Relaxed structures from a DFT study of cyclo[C(CH2CH3)(O)CHCHCHCH] adsorbed on Rh(211)

They can include metastable forms and reference structures, such as a clean host or a free molecule. Learned potentials proposed many of the starting structures, and made any amorphous part.

A slab (C7H9ORh72), relaxed in rev-vdW-DF2 with the first 36 atoms held:
89
Lattice="10.4379 0 0 -2.0876 10.227 0 0 0 27.5" pbc="T T F"
Rh 9.394 0.852 6
Rh 7.307 2.557 6
Rh 5.219 4.261 6
Rh 3.131 5.966 6
Rh 1.044 7.67 6
Rh -1.044 9.375 6
Rh 3.479 0 6.778
Rh 1.392 1.704 6.778
Rh -0.696 3.409 6.778
Rh 7.654 5.114 6.778
Rh 5.567 6.818 6.778
Rh 3.479 8.523 6.778
Rh 5.915 0.852 7.556
Rh 3.827 2.557 7.556
Rh 1.74 4.261 7.556
Rh -0.348 5.966 7.556
Rh 8.002 7.67 7.556
Rh 5.915 9.375 7.556
Rh 0 0 8.334
Rh 8.35 1.704 8.334
Rh 6.263 3.409 8.334
Rh 4.175 5.114 8.334
Rh 2.088 6.818 8.334
Rh 0 8.523 8.334
Rh 2.436 0.852 9.112
Rh 0.348 2.557 9.112
Rh 8.698 4.261 9.112
Rh 6.611 5.966 9.112
Rh 4.523 7.67 9.112
Rh 2.436 9.375 9.112
Rh 6.959 0 9.89
Rh 4.871 1.704 9.89
Rh 2.783 3.409 9.89
Rh 0.696 5.114 9.89
Rh -1.392 6.818 9.89
Rh 6.959 8.523 9.89
Rh 9.379 0.841 10.654
Rh 7.298 2.548 10.656
Rh 5.213 4.252 10.655
Rh 3.123 5.951 10.654
Rh 1.042 7.658 10.654
Rh -1.048 9.367 10.653
Rh 1.368 1.683 11.396
Rh 9.715 3.396 11.412
Rh 7.638 5.093 11.432
Rh 5.567 6.777 11.435
Rh 3.474 8.495 11.394
Rh 1.382 10.21 11.389
Rh 5.923 0.847 12.175
Rh 3.827 2.552 12.176
Rh 1.731 4.267 12.177
Rh -0.367 5.979 12.202
Rh 8.005 7.658 12.188
Rh 5.935 9.351 12.193
Rh 8.353 1.701 13.03
Rh 6.249 3.384 12.998
Rh 4.158 5.112 13.033
Rh 2.085 6.825 13.034
Rh 0.006 8.527 13.023
Rh -2.085 10.225 13.026
Rh 2.431 0.841 13.692
Rh 0.346 2.542 13.69
Rh 4.499 7.673 13.69
Rh 2.425 9.364 13.691
Rh 8.692 4.247 13.774
Rh 6.551 5.931 13.88
Rh 4.832 1.639 14.414
Rh 2.757 3.358 14.412
Rh 0.722 5.052 14.411
Rh 4.834 10.192 14.408
Rh -1.316 6.788 14.509
Rh 6.908 8.576 14.455
H 5.906 3.876 15.701
C 6.659 4.669 15.716
C 8.1 4.385 15.827
C 6.391 6.027 16.038
O 8.059 7.883 15.985
H 8.44 3.408 16.194
C 8.734 5.636 16.27
H 5.403 6.376 16.352
C 7.645 6.652 16.65
H -0.805 5.595 16.898
C 7.499 6.95 18.142
H 6.717 7.722 18.249
H 8.445 7.406 18.477
H 6.199 5.281 18.702
H 7.934 4.941 18.885
C 7.165 5.722 18.989
H 7.107 5.992 20.052

A slab (C7H9ORh72), relaxed in rev-vdW-DF2 with the first 36 atoms held:
89
Lattice="10.4379 0 0 -2.0876 10.227 0 0 0 27.5" pbc="T T F"
Rh 9.394 0.852 6
Rh 7.307 2.557 6
Rh 5.219 4.261 6
Rh 3.131 5.966 6
Rh 1.044 7.67 6
Rh -1.044 9.375 6
Rh 3.479 0 6.778
Rh 1.392 1.704 6.778
Rh -0.696 3.409 6.778
Rh 7.654 5.114 6.778
Rh 5.567 6.818 6.778
Rh 3.479 8.523 6.778
Rh 5.915 0.852 7.556
Rh 3.827 2.557 7.556
Rh 1.74 4.261 7.556
Rh -0.348 5.966 7.556
Rh 8.002 7.67 7.556
Rh 5.915 9.375 7.556
Rh 0 0 8.334
Rh 8.35 1.704 8.334
Rh 6.263 3.409 8.334
Rh 4.175 5.114 8.334
Rh 2.088 6.818 8.334
Rh 0 8.523 8.334
Rh 2.436 0.852 9.112
Rh 0.348 2.557 9.112
Rh 8.698 4.261 9.112
Rh 6.611 5.966 9.112
Rh 4.523 7.67 9.112
Rh 2.436 9.375 9.112
Rh 6.959 0 9.89
Rh 4.871 1.704 9.89
Rh 2.783 3.409 9.89
Rh 0.696 5.114 9.89
Rh -1.392 6.818 9.89
Rh 6.959 8.523 9.89
Rh 9.386 0.837 10.654
Rh 7.304 2.545 10.654
Rh 5.215 4.254 10.653
Rh 3.116 5.955 10.654
Rh 1.035 7.661 10.656
Rh -1.05 9.366 10.655
Rh 1.392 1.664 11.435
Rh 9.736 3.381 11.394
Rh 7.644 5.097 11.389
Rh 5.543 6.797 11.396
Rh 3.452 8.51 11.413
Rh 1.375 10.207 11.432
Rh 5.895 0.866 12.203
Rh 3.83 2.545 12.188
Rh 1.759 4.238 12.192
Rh -0.34 5.961 12.175
Rh 8.002 7.666 12.176
Rh 5.906 9.381 12.177
Rh 8.348 1.712 13.034
Rh 6.269 3.414 13.023
Rh 4.178 5.111 13.026
Rh 2.09 6.815 13.031
Rh -0.013 8.498 12.998
Rh 8.333 10.226 13.033
Rh 0.323 2.559 13.69
Rh 8.688 4.25 13.691
Rh 6.606 5.954 13.692
Rh 4.521 7.655 13.69
Rh 2.43 9.361 13.775
Rh 2.376 0.817 13.877
Rh 0.659 5.078 14.408
Rh 9.007 6.753 14.414
Rh 6.932 8.472 14.412
Rh 4.897 10.165 14.411
Rh 4.948 1.673 14.509
Rh 2.732 3.463 14.452
H -0.355 8.989 15.701
C 0.398 9.783 15.718
C 1.838 9.502 15.832
C 2.211 0.914 16.035
O 3.885 2.771 15.981
H 2.181 8.525 16.196
C 4.555 0.527 16.275
H 1.219 1.254 16.338
C 3.465 1.544 16.65
H 5.452 0.491 16.906
H 2.559 3.853 17.963
C 3.325 1.826 18.146
H 1.285 2.628 18.163
H 4.321 2.124 18.517
C 2.302 2.914 18.471
H 3.064 0.877 18.647
H 2.277 3.108 19.552

A slab (C7H9ORh72), relaxed in rev-vdW-DF2 with the first 36 atoms held:
89
Lattice="10.4379 0 0 -2.0876 10.227 0 0 0 27.5" pbc="T T F"
Rh 9.394 0.852 6
Rh 7.307 2.557 6
Rh 5.219 4.261 6
Rh 3.131 5.966 6
Rh 1.044 7.67 6
Rh -1.044 9.375 6
Rh 3.479 0 6.778
Rh 1.392 1.704 6.778
Rh -0.696 3.409 6.778
Rh 7.654 5.114 6.778
Rh 5.567 6.818 6.778
Rh 3.479 8.523 6.778
Rh 5.915 0.852 7.556
Rh 3.827 2.557 7.556
Rh 1.74 4.261 7.556
Rh -0.348 5.966 7.556
Rh 8.002 7.67 7.556
Rh 5.915 9.375 7.556
Rh 0 0 8.334
Rh 8.35 1.704 8.334
Rh 6.263 3.409 8.334
Rh 4.175 5.114 8.334
Rh 2.088 6.818 8.334
Rh 0 8.523 8.334
Rh 2.436 0.852 9.112
Rh 0.348 2.557 9.112
Rh 8.698 4.261 9.112
Rh 6.611 5.966 9.112
Rh 4.523 7.67 9.112
Rh 2.436 9.375 9.112
Rh 6.959 0 9.89
Rh 4.871 1.704 9.89
Rh 2.783 3.409 9.89
Rh 0.696 5.114 9.89
Rh -1.392 6.818 9.89
Rh 6.959 8.523 9.89
Rh 9.385 0.841 10.66
Rh 7.295 2.545 10.656
Rh 5.209 4.251 10.653
Rh 3.122 5.955 10.655
Rh 1.036 7.658 10.653
Rh -1.053 9.361 10.656
Rh 1.383 1.688 11.387
Rh 9.728 3.398 11.387
Rh 7.625 5.103 11.4
Rh 5.537 6.81 11.435
Rh 3.477 8.491 11.434
Rh 1.387 10.197 11.4
Rh 5.934 0.839 12.202
Rh 3.836 2.548 12.178
Rh 1.74 4.261 12.174
Rh -0.358 5.972 12.178
Rh 7.985 7.686 12.202
Rh 5.915 9.375 12.197
Rh 0.009 0.023 13.024
Rh 8.371 1.718 13.024
Rh 6.271 3.394 13.034
Rh 4.172 5.094 13.019
Rh 2.069 6.811 13.019
Rh -0.016 8.527 13.034
Rh 2.427 0.848 13.694
Rh 0.345 2.553 13.69
Rh 8.696 4.252 13.694
Rh 6.619 5.929 13.697
Rh 2.398 9.376 13.697
Rh 4.483 7.622 13.778
Rh 4.817 1.679 14.41
Rh 2.745 3.373 14.417
Rh 0.668 5.068 14.417
Rh 9.032 6.76 14.41
Rh 6.939 8.497 14.46
Rh 4.85 10.202 14.46
O 4.177 7.248 15.691
C 7.826 0.096 16.447
C 6.879 9.392 16.447
C 6.383 8.059 16.475
C 4.531 9.571 16.475
C 4.85 8.072 16.624
H 7.93 1.155 16.691
H 7.896 9.705 16.691
H 6.945 7.205 16.861
H 3.582 9.952 16.861
H 4.69 6.478 18.044
C 4.421 7.547 18.013
H 3.319 7.596 18.043
H 6.123 8.231 19.205
C 5.025 8.288 19.204
H 4.747 9.352 19.206
H 4.669 7.85 20.147

A slab (C7H9ORh72), relaxed in rev-vdW-DF2 with the first 36 atoms held:
89
Lattice="10.4379 0 0 -2.0876 10.227 0 0 0 27.5" pbc="T T F"
Rh 9.394 0.852 6
Rh 7.307 2.557 6
Rh 5.219 4.261 6
Rh 3.131 5.966 6
Rh 1.044 7.67 6
Rh -1.044 9.375 6
Rh 3.479 0 6.778
Rh 1.392 1.704 6.778
Rh -0.696 3.409 6.778
Rh 7.654 5.114 6.778
Rh 5.567 6.818 6.778
Rh 3.479 8.523 6.778
Rh 5.915 0.852 7.556
Rh 3.827 2.557 7.556
Rh 1.74 4.261 7.556
Rh -0.348 5.966 7.556
Rh 8.002 7.67 7.556
Rh 5.915 9.375 7.556
Rh 0 0 8.334
Rh 8.35 1.704 8.334
Rh 6.263 3.409 8.334
Rh 4.175 5.114 8.334
Rh 2.088 6.818 8.334
Rh 0 8.523 8.334
Rh 2.436 0.852 9.112
Rh 0.348 2.557 9.112
Rh 8.698 4.261 9.112
Rh 6.611 5.966 9.112
Rh 4.523 7.67 9.112
Rh 2.436 9.375 9.112
Rh 6.959 0 9.89
Rh 4.871 1.704 9.89
Rh 2.783 3.409 9.89
Rh 0.696 5.114 9.89
Rh -1.392 6.818 9.89
Rh 6.959 8.523 9.89
Rh 9.391 0.848 10.645
Rh 7.295 2.543 10.644
Rh -1.055 9.36 10.644
Rh 5.191 4.255 10.693
Rh 3.119 5.951 10.659
Rh 1.044 7.642 10.693
Rh 1.368 1.678 11.401
Rh 9.721 3.381 11.401
Rh 7.642 5.089 11.395
Rh 5.555 6.801 11.387
Rh 3.465 8.508 11.387
Rh 1.37 10.21 11.395
Rh 5.907 0.858 12.171
Rh 3.804 2.559 12.194
Rh 1.723 4.241 12.191
Rh -0.341 5.944 12.194
Rh 8.01 7.663 12.171
Rh 5.897 9.353 12.187
Rh 8.336 1.698 13.022
Rh 6.264 3.405 13.032
Rh -0.004 8.523 13.032
Rh 8.346 10.212 13.022
Rh 4.201 5.084 13.078
Rh 2.054 6.837 13.078
Rh 2.419 0.819 13.697
Rh 0.305 2.504 13.694
Rh 8.668 4.238 13.697
Rh 6.64 5.958 13.696
Rh 4.582 7.743 13.737
Rh 2.421 9.402 13.696
Rh 6.933 0.002 14.415
Rh 4.846 1.66 14.409
Rh 9.007 6.785 14.409
Rh 6.966 8.498 14.415
Rh 2.744 3.327 14.472
Rh 0.623 5.058 14.472
O 3.408 6.305 14.686
C 3.038 5.852 16.038
C 3.373 4.366 16.199
C 1.516 5.881 16.2
H 4.384 4.079 16.497
H 1.031 6.814 16.498
C 2.191 3.651 16.56
C 1.052 4.58 16.56
H 4.857 6.689 16.788
H 3.478 7.801 16.796
C 3.779 6.762 17.019
H 2.167 2.687 17.07
H 0.113 4.362 17.07
C 3.519 6.429 18.488
H 3.844 5.407 18.734
H 2.451 6.512 18.738
H 4.071 7.122 19.137

A slab (C7H9ORh72), relaxed in rev-vdW-DF2 with the first 36 atoms held:
89
Lattice="10.4379 0 0 -2.0876 10.227 0 0 0 27.5" pbc="T T F"
Rh 9.394 0.852 6
Rh 7.307 2.557 6
Rh 5.219 4.261 6
Rh 3.131 5.966 6
Rh 1.044 7.67 6
Rh -1.044 9.375 6
Rh 3.479 0 6.778
Rh 1.392 1.704 6.778
Rh -0.696 3.409 6.778
Rh 7.654 5.114 6.778
Rh 5.567 6.818 6.778
Rh 3.479 8.523 6.778
Rh 5.915 0.852 7.556
Rh 3.827 2.557 7.556
Rh 1.74 4.261 7.556
Rh -0.348 5.966 7.556
Rh 8.002 7.67 7.556
Rh 5.915 9.375 7.556
Rh 0 0 8.334
Rh 8.35 1.704 8.334
Rh 6.263 3.409 8.334
Rh 4.175 5.114 8.334
Rh 2.088 6.818 8.334
Rh 0 8.523 8.334
Rh 2.436 0.852 9.112
Rh 0.348 2.557 9.112
Rh 8.698 4.261 9.112
Rh 6.611 5.966 9.112
Rh 4.523 7.67 9.112
Rh 2.436 9.375 9.112
Rh 6.959 0 9.89
Rh 4.871 1.704 9.89
Rh 2.783 3.409 9.89
Rh 0.696 5.114 9.89
Rh -1.392 6.818 9.89
Rh 6.959 8.523 9.89
Rh 7.298 2.545 10.648
Rh 5.215 4.257 10.645
Rh 3.133 5.959 10.64
Rh 9.392 0.839 10.659
Rh 1.023 7.661 10.675
Rh -1.059 9.356 10.68
Rh 1.376 1.673 11.422
Rh 9.731 3.373 11.418
Rh 7.638 5.085 11.397
Rh 5.549 6.797 11.392
Rh 3.457 8.502 11.394
Rh 1.35 10.214 11.433
Rh 5.914 0.851 12.157
Rh 3.833 2.566 12.166
Rh 1.732 4.242 12.165
Rh -0.347 5.952 12.169
Rh 7.988 7.66 12.169
Rh 5.913 9.368 12.17
Rh 8.335 1.684 13.004
Rh 6.269 3.414 13.022
Rh 4.164 5.104 13.034
Rh 2.089 6.8 13.016
Rh 0.037 8.551 13.08
Rh 8.352 10.209 13.131
Rh 8.694 4.257 13.7
Rh 6.59 5.953 13.695
Rh 4.5 7.638 13.69
Rh 2.479 9.361 13.692
Rh 2.518 0.877 13.826
Rh 0.305 2.525 13.771
Rh 4.934 1.7 14.405
Rh 2.791 3.45 14.42
Rh 0.666 5.07 14.405
Rh 8.951 6.71 14.433
Rh 6.853 8.438 14.448
Rh 4.829 10.181 14.402
O -0.353 8.281 15.117
C 8.346 10.124 15.271
C 0.181 1.367 15.553
H 7.368 9.792 15.77
C 2.278 0.276 15.861
C 1.6 1.532 15.88
C -0.851 9.397 15.862
H 9.855 1.917 16.115
H 3.223 0.114 16.388
H 1.978 2.42 16.409
H 8.574 8.035 17.16
C -1.121 8.845 17.28
H -0.185 8.37 17.619
H 9.957 0.081 18.032
C -1.607 9.854 18.316
H 1.206 0.44 18.468
H -1.755 9.355 19.283
